Relaxed structures: Pm-3m Ni3Si(111) on Fm-3m Au(111)

1 cell of Ni3Si(111) on 3 of Au(111), with [1-10] along [1-21]; the film is strained by +3.0% and +3.0% in the plane and −1.7% along its normal. The learned potential PET-MAD placed the film on the substrate, for up to three pairs of terminations. DFT then relaxed up to 6 Å on each side of the interface, with the rest of the substrate held and the rest of the film rigid, and the same atoms of each slab alone.

The interface (15 Au, 18 Ni and 6 Si atoms), relaxed in r2SCAN+rVV10:
39
Lattice="0 5.0357 0 -4.361 -2.5178 0 0 0 35.84" pbc="T T F"
Au -4.359 -0.842 7.13
Au -2.906 1.676 7.13
Au -1.452 4.194 7.13
Au -2.907 -0.004 9.558
Au -1.454 2.514 9.558
Au 0 5.032 9.558
Au -2.907 -1.679 11.929
Au -1.454 0.839 11.929
Au 0 3.357 11.929
Au -4.357 -0.839 14.288
Au -2.898 1.68 14.288
Au -1.447 4.194 14.289
Au -4.354 -2.512 16.673
Au -2.906 0 16.669
Au -1.452 2.522 16.684
Ni -3.585 -1.287 18.926
Ni -1.422 0.036 18.922
Ni -3.647 1.256 18.924
Si -1.423 2.515 19.116
Ni -2.141 -1.224 20.908
Ni -4.309 -0.014 20.91
Ni -2.18 1.259 20.916
Si -4.333 2.527 20.865
Si -2.874 0.007 22.896
Ni -0.702 1.259 22.855
Ni -2.882 2.541 22.853
Ni -0.683 3.784 22.852
Ni -3.604 -1.248 24.823
Ni -1.418 0.009 24.824
Ni -3.599 1.274 24.822
Si -1.418 2.532 24.809
Ni -4.335 0.017 26.757
Ni -2.144 1.275 26.759
Si -4.321 2.532 26.793
Ni -2.149 3.785 26.76
Si -2.874 0.017 28.678
Ni -0.674 1.249 28.694
Ni -2.896 2.53 28.699
Ni -0.678 3.817 28.695

The strained slab of Pm-3m Ni3Si(111) alone (18 Ni and 6 Si atoms), relaxed in r2SCAN+rVV10:
24
Lattice="0 5.0357 0 -4.361 -2.5178 0 0 0 23.04" pbc="T T F"
Ni -3.615 1.272 6.65
Ni -3.618 -1.281 6.656
Ni -1.407 -0.002 6.65
Si -1.424 2.518 6.663
Ni -4.323 0.001 8.587
Ni -2.154 1.256 8.585
Si -4.33 2.519 8.561
Ni -2.154 3.786 8.587
Ni -0.694 1.257 10.533
Ni -2.881 2.522 10.532
Ni -0.694 3.781 10.532
Si -2.875 0.004 10.551
Ni -3.605 -1.256 12.495
Ni -1.42 0.001 12.497
Ni -3.601 1.265 12.494
Si -1.42 2.524 12.481
Ni -4.336 0.009 14.429
Ni -2.145 1.267 14.432
Ni -2.15 3.777 14.433
Si -4.322 2.524 14.466
Si -2.876 0.008 16.351
Ni -0.676 1.241 16.366
Ni -2.898 2.521 16.371
Ni -0.679 3.809 16.368
